Relaxed surfaces of ScCrO3 (R3c)

Miller indices refer to the conventional cell with roughly a = 5.2 Å, c = 13.8 Å. A slab's termination, or an adsorbate's site, needn't be the most stable one. Unless it was free, the lattice is the bulk crystal's, which may come from another functional.

A (01-12) slab (6 Cr, 18 O and 6 Sc atoms), relaxed in r2SCAN with the first 10 atoms held:
30
Lattice="5.1566 0 0 0 5.4502 0 0 0 24.6168" pbc="T T F"
O 1.919 2.671 11.191
O 0.659 5.396 11.191
Sc 2.578 0.608 11.516
Sc 0 3.333 11.516
O 4.119 1.836 12.47
O 3.616 4.561 12.47
Cr 0 0.265 13.069
Cr 2.578 2.99 13.069
O 1.696 1.213 13.426
O 0.882 3.938 13.426
O 3.233 2.336 7.444
O 4.502 5.061 7.444
Sc 2.73 0.388 7.854
Sc 5.005 3.113 7.854
O 1.021 1.566 8.646
O 1.557 4.292 8.646
Cr 2.538 2.715 9.31
Cr 0.041 5.44 9.31
O 3.468 0.918 9.669
O 4.267 3.643 9.669
O 4.506 0.27 14.883
O 3.229 2.995 14.883
Sc 2.554 0.876 15.345
Sc 0.024 3.601 15.345
O 1.073 2.12 16.258
O 1.506 4.845 16.258
Cr 5.058 0.569 16.689
Cr 2.677 3.295 16.689
O 3.546 1.624 17.044
O 4.189 4.349 17.044

A (11-23) slab (10 Cr, 30 O and 10 Sc atoms), relaxed in r2SCAN with the first 15 atoms held:
50
Lattice="5.4502 0 0 2.4395 8.592 0 0 0 25.8491" pbc="T T F"
O 4.561 0.025 10.949
O 5.396 3.244 11.085
Sc 3.333 3.696 11.664
Cr 2.99 0.698 11.94
O 1.213 1.337 12.646
Sc 6.058 6.017 12.787
O 2.671 6.752 12.781
O 3.938 2.07 13
O 1.836 4.214 12.975
Cr 5.715 3.02 13.063
O 4.561 4.668 13.194
O 5.396 7.886 13.33
Sc 3.333 8.338 13.909
Cr 2.99 5.341 14.185
O 6.663 5.979 14.891
Cr 5.304 0.248 7.865
O 3.603 0.651 8.141
O 5.053 6.04 8.305
O 1.018 1.334 8.548
O 4.185 3.514 8.48
Sc 3.134 5.288 8.454
Cr 2.702 2.377 8.679
O 1.631 3.979 8.693
O 2.35 7.23 8.724
Sc 5.676 7.538 9.425
Cr 5.471 4.577 9.587
O 3.65 5.31 10.421
O 2.656 2.107 10.548
Sc 0.597 1.397 10.63
O 6.39 6.007 10.71
O 4.254 8.155 10.741
Cr 2.682 6.981 10.857
Sc 3.688 2.074 15.045
O 5.711 2.841 15.028
O 4.871 0.265 15.235
O 3.942 6.718 15.221
Cr 5.728 7.667 15.277
O 2.158 0.739 15.372
O 3.007 3.936 15.516
Cr 0.678 1.463 16.425
Sc 6.331 4.482 16.409
O 4.304 2.041 17.171
Sc 3.728 6.646 17.238
O 5.655 7.504 17.206
O 1.62 2.752 17.417
Cr 3.278 3.763 17.392
O 4.775 4.906 17.546
O 2.264 5.348 17.66
O 3.008 8.535 17.85
Sc 4.154 0.306 18.05

A (11-20) slab (8 Cr, 24 O and 8 Sc atoms), relaxed in r2SCAN:
40
Lattice="5.4502 0 0 0.5713 7.4813 0 0 0 24.7098" pbc="T T F"
O 4.713 0.134 7.749
O 2.476 1.848 7.847
O 1.078 4.105 7.766
Sc 0.444 1.933 8.434
Cr 2.971 0.192 8.544
Sc 0.898 5.984 8.499
Cr 2.736 3.652 8.553
O 3.031 5.616 8.919
O 1.124 0.306 9.502
O 4.481 3.022 9.501
O 1.775 3.064 10.076
O 3.69 0.286 10.278
O 5.686 5.54 10.359
Cr 5.66 3.673 11.043
Sc 3.589 5.852 10.967
Sc 3.306 2.141 11.087
Cr 0.597 7.394 11.108
O 5.375 1.796 11.731
O 3.878 4.048 11.927
O 2.139 6.739 12.124
O 4.864 6.739 12.586
O 1.153 4.048 12.782
O 2.649 1.796 12.979
Sc 0.581 2.141 13.623
Cr 3.322 7.394 13.602
Cr 2.935 3.673 13.667
Sc 0.864 5.852 13.744
O 0.965 0.286 14.432
O 2.961 5.54 14.35
O 4.5 3.065 14.633
O 3.848 0.307 15.207
O 1.755 3.023 15.209
O 5.756 5.617 15.791
Cr 0.245 0.193 16.165
Cr 5.46 3.653 16.157
Sc 3.622 5.985 16.211
Sc 3.168 1.933 16.276
O 5.2 1.849 16.862
O 3.803 4.106 16.943
O 1.986 0.134 16.961

A (0001) slab (6 Cr, 18 O and 6 Sc atoms, net moment 0.4 μB), relaxed in r2SCAN with the first 10 atoms held:
30
Lattice="5.1566 0 0 -2.5783 4.4658 0 0 0 28.0345" pbc="T T F"
Cr 0 2.977 12.015
O 0.659 1.399 13.004
O -1.696 3.196 13.004
O 1.037 4.337 13.004
Sc 2.578 1.489 13.737
Cr 0 0 14.298
O 1.696 0.218 15.287
O 4.119 1.36 15.287
O 1.919 2.887 15.287
Sc 0 2.977 16.019
Cr 0 0 7.911
O 3.435 0.157 8.396
O 0.997 1.412 8.396
O 3.303 2.897 8.396
Sc 0 2.977 9.24
Cr 2.578 1.489 9.62
O -0.895 1.686 10.696
O 1.566 2.848 10.696
O -0.671 4.398 10.696
Sc 0 0 11.49
Cr 2.578 1.489 16.556
O 0.951 1.679 17.604
O -1.6 2.802 17.604
O 0.648 4.45 17.604
Sc 0 0 18.596
Cr 0 2.977 18.865
Sc 2.578 1.489 19.51
O -0.657 1.495 19.797
O 1.612 3.149 19.797
O -0.955 4.287 19.797

A (1 0 -1 10) slab (16 Cr, 48 O and 16 Sc atoms), relaxed in r2SCAN with the first 30 atoms held:
80
Lattice="5.1566 0 0 0 15.5703 0 0 0 25.275" pbc="T T F"
O 4.498 3.8 10.795
O 3.237 11.585 10.795
O 1.541 5.26 11.243
O 1.037 13.045 11.243
Cr 0 2.001 11.278
Cr 2.578 9.786 11.278
Sc 2.578 0.413 11.378
Sc 0 8.198 11.378
O 4.275 6.351 11.578
O 3.46 14.136 11.578
O 0.659 0.284 12.105
O 1.919 8.069 12.105
O 3.616 1.744 12.553
Cr 2.578 6.27 12.587
O 4.119 9.529 12.553
Cr 0 14.055 12.587
Sc 0 4.682 12.687
Sc 2.578 12.468 12.687
O 0.882 2.836 12.887
O 1.696 10.621 12.887
O 3.237 4.553 13.414
O 4.498 12.339 13.414
Cr 2.578 2.754 13.897
O 1.037 6.014 13.862
Cr 0 10.54 13.897
O 1.541 13.799 13.862
Sc 0 1.167 13.997
Sc 2.578 8.952 13.997
O 3.46 7.105 14.197
O 4.275 14.89 14.197
O 0.82 1.146 7.693
O 1.758 8.932 7.693
O 3.235 2.914 8.144
O 4.5 10.699 8.144
Sc 5.152 2.805 8.503
Sc 2.584 10.591 8.504
O 0.914 4.537 8.648
O 1.664 12.322 8.648
Cr 2.479 1.278 8.669
Cr 0.101 9.064 8.67
Sc 2.471 7.378 8.863
Sc 0.107 15.164 8.862
O 3.515 5.743 8.966
O 4.22 13.528 8.966
O 0.613 7.327 9.503
O 1.965 15.112 9.503
O 4.173 1.048 9.814
Sc 2.559 4.148 9.791
O 3.562 8.833 9.814
Sc 0.019 11.934 9.791
Cr 5.136 5.534 10.007
Cr 2.599 13.32 10.007
O 1.605 2.166 10.14
O 0.973 9.951 10.14
O 1.903 1.04 14.703
O 0.675 8.825 14.703
O 4.123 2.507 15.131
O 3.612 10.293 15.131
Sc 2.61 5.395 15.32
Cr 0.018 7.003 15.289
Sc 5.125 13.18 15.32
Cr 2.56 14.789 15.289
O 1.644 3.603 15.455
O 0.934 11.388 15.454
O 4.52 5.294 15.923
O 3.215 13.08 15.923
Cr 5.003 3.544 16.473
O 1.633 6.795 16.472
Cr 2.732 11.329 16.473
O 0.946 14.58 16.472
Sc 2.544 2.071 16.635
Sc 0.034 9.856 16.635
O 3.429 0.19 16.835
O 4.306 7.975 16.835
Cr 5.125 0.207 17.37
O 0.649 1.859 17.353
Cr 2.61 7.992 17.37
O 1.929 9.645 17.353
O 3.579 3.387 17.583
O 4.156 11.173 17.583

A (22-43) slab (18 Cr, 54 O and 18 Sc atoms), relaxed in r2SCAN with the first 36 atoms held:
90
Lattice="8.9316 0 0 1.4886 9.4875 0 0 0 26.2016" pbc="T T F"
Sc 2.977 6.822 11.129
O 2.849 1.305 11.172
O 7.661 3.68 11.158
O 6.173 1.262 11.322
O 4.337 3.638 11.308
Cr 5.954 7.362 11.281
O 8.842 1.202 11.536
Sc 8.932 9.018 11.749
Cr 1.489 0.071 11.902
O 4.376 8.134 12.184
Sc 4.466 1.728 12.369
O 5.826 5.698 12.413
O 1.707 8.074 12.399
Cr 7.443 2.268 12.522
O 7.314 8.031 12.548
O 9.15 5.656 12.562
O 2.887 5.595 12.777
Sc 1.489 3.924 12.99
Cr 4.466 4.464 13.142
O 5.865 3.04 13.425
O 3.196 2.98 13.639
Sc 7.443 6.121 13.61
O 7.314 0.604 13.653
O 1.707 0.562 13.803
O 8.803 2.937 13.789
Cr 1.489 6.661 13.763
O 4.376 0.501 14.017
Sc 4.466 8.318 14.23
Cr 7.443 8.858 14.383
O 8.842 7.434 14.666
Sc 8.932 1.027 14.851
O 1.36 4.997 14.894
O 6.173 7.373 14.88
Cr 2.977 1.567 15.003
O 4.684 4.955 15.044
O 2.849 7.331 15.03
O 9.107 7.049 7.705
O 5.685 7.288 7.658
O 2.822 7.019 7.889
Cr 7.24 3.654 7.985
Sc 1.517 5.445 8.11
Cr 4.436 6.057 8.274
O 5.902 4.649 8.451
Sc 7.348 7.433 8.64
O 7.303 2.018 8.685
O 8.792 4.279 8.73
O 3.144 4.498 8.663
O 1.751 1.896 8.85
Cr 1.404 7.966 8.864
O 4.401 1.824 9.057
Sc 2.968 0.3 9.32
Cr 5.93 0.868 9.514
O 8.807 8.898 9.636
Sc 9.07 2.363 9.883
Cr 3.034 2.996 9.899
O 6.205 8.822 9.921
O 1.314 6.399 9.976
O 4.678 6.353 10.136
O 2.822 8.741 10.057
O 7.351 6.281 10.319
Sc 5.916 4.63 10.57
Cr 8.905 5.136 10.697
O 1.398 3.746 10.897
O 7.357 4.909 15.255
Sc 5.9 3.317 15.433
Cr 8.963 3.792 15.541
O 1.409 2.35 15.881
O 7.624 2.331 16.032
O 4.346 9.402 16.085
O 4.397 2.138 16.234
Cr 5.877 5.992 16.319
O 7.683 9.262 16.401
Sc 2.79 5.459 16.473
Sc 8.826 7.5 16.71
Cr 2.937 8.168 16.738
O 10.347 9.456 16.65
O 4.322 6.828 17.097
O 9.393 4.454 17.272
Sc 4.415 0.32 17.352
O 5.811 4.222 17.403
O 1.673 6.923 17.374
Cr 7.416 1.173 17.503
O 7.365 6.432 17.592
Sc 1.474 2.651 17.899
O 2.982 4.059 17.884
Cr 4.425 2.888 17.997
Sc 7.683 4.382 18.128
O 3.117 1.513 18.448
O 5.8 1.519 18.373
O 8.446 2.427 18.588

A (21-37) slab (18 Cr, 54 O and 18 Sc atoms), relaxed in r2SCAN with the first 34 atoms held:
90
Lattice="9.1042 0 0 1.1184 9.0353 0 0 0 27.666" pbc="T T F"
Sc 1.653 2.544 11.808
Cr 9.092 0.014 11.868
O 8.774 2.005 11.875
O 1.3 7.109 12.188
Sc 4.403 8.262 12.447
O 8.273 8.978 12.423
O 8.142 4.695 12.548
Cr 2.737 5.732 12.507
O 6.137 6.93 12.562
O 6.27 2.792 12.764
Cr 4.369 2.415 13.146
Sc 6.035 4.945 13.086
O 4.051 4.406 13.153
O 4.563 0.475 13.466
Sc 7.666 1.627 13.725
O 2.432 2.344 13.701
O 0.296 0.296 13.84
O 3.419 7.096 13.826
Cr 7.119 8.133 13.785
O 1.547 5.193 14.042
Cr 8.75 4.815 14.424
O 8.432 6.806 14.432
Sc 1.311 7.345 14.364
O 8.944 2.875 14.744
Sc 2.943 4.028 15.003
O 6.813 4.745 14.979
O 6.682 0.461 15.104
Cr 1.277 1.498 15.063
O 4.677 2.696 15.118
O 5.928 7.593 15.32
Sc 4.574 0.711 15.642
O 2.591 0.172 15.71
Cr 4.027 7.216 15.702
O 4.221 5.276 16.022
O 8.206 6.051 7.496
O 8.205 2.184 7.694
O 5.932 3.704 8.026
Sc 7.789 4.197 7.996
Cr 6.263 1.768 8.185
O 7.635 8.923 8.347
Cr 8.654 7.357 8.637
O 4.365 1.722 8.662
O 3.088 8.8 8.698
Sc 0.369 1.085 8.787
O 3.295 4.916 8.979
O 1.079 6.252 9.346
Sc 2.921 6.944 9.403
Cr 1.553 4.351 9.452
O 1.706 2.394 9.574
Sc 4.667 3.512 9.629
Cr 3.137 0.95 9.886
O 8.656 4.171 9.865
O 6.545 2.113 10.041
O 9.616 8.879 10.013
O 7.682 6.992 10.253
Sc 6.374 0.133 10.474
O 5.496 8.572 10.561
Cr 5.861 6.636 10.718
O 6.01 4.721 10.864
O 3.901 6.596 11.146
O 3.759 2.337 11.243
Cr 7.453 3.336 11.223
Sc 9.094 5.869 11.22
O 1.718 4.551 11.32
O 1.886 0.396 11.469
O 2.122 7.126 16.223
O 1.985 2.853 16.359
Cr 5.682 3.918 16.381
O 9.047 5.103 16.411
Sc 7.339 6.383 16.365
O 9.17 0.903 16.565
Cr 7.346 0.451 16.866
Sc 8.977 3.12 16.971
O 7.009 2.524 17.108
O 8.629 7.657 17.243
O 5.424 0.561 17.521
Cr 1.056 6.385 17.628
O 6.27 5.249 17.662
O 4.42 7.567 17.717
Sc 2.595 8.837 17.665
O 4.456 3.411 18.022
Sc 4.201 5.581 18.063
Cr 2.413 3.026 18.225
O 2.319 4.977 18.202
O 2.777 1.094 18.588
O 0.641 2.857 18.697
Cr 4.207 0.001 18.837
Sc 5.827 2.244 18.778
O 1.737 7.596 18.826
O 5.2 0.948 20.032

A (10-14) slab (8 Cr, 24 O and 8 Sc atoms, net moment 0.8 μB), relaxed in r2SCAN with the first 18 atoms held:
40
Lattice="5.1566 0 0 0 7.503 0 0 0 25.7688" pbc="T T F"
O 4.275 0.206 10.862
O 0.882 3.957 10.862
Sc 0 2.006 11.319
Sc 0 5.758 11.319
Cr 2.578 3.529 11.779
Cr 2.578 7.281 11.779
O 1.919 1.632 11.955
O 3.237 5.383 11.955
O 4.119 2.844 12.884
O 1.037 6.596 12.884
O 1.696 3.75 13.579
O 3.46 7.501 13.579
Sc 2.578 1.799 14.036
Sc 2.578 5.55 14.036
Cr 0 3.322 14.497
Cr 0 7.073 14.497
O 0.659 1.424 14.672
O 4.498 5.176 14.672
O 1.07 7.134 7.601
O 3.547 0.494 8.223
O 1.813 4.094 8.182
Sc 2.489 6.143 8.46
Sc 2.537 2.164 8.677
Cr 0 7.484 8.994
Cr 0.19 3.835 9.119
O 0.668 1.885 9.242
O 4.521 5.578 9.167
O 3.635 3.04 10.146
O 1.56 6.773 10.183
O 3.642 2.65 15.563
O 1.494 6.395 15.574
O 1.007 3.588 16.164
O 4.455 7.288 16.538
Sc 0.118 1.751 16.836
Sc 4.955 5.124 16.757
Cr 2.596 7.053 16.96
Cr 2.737 3.234 17.131
O 3.026 5.175 17.305
O 2.054 1.353 17.377
O 4.401 3.113 17.99
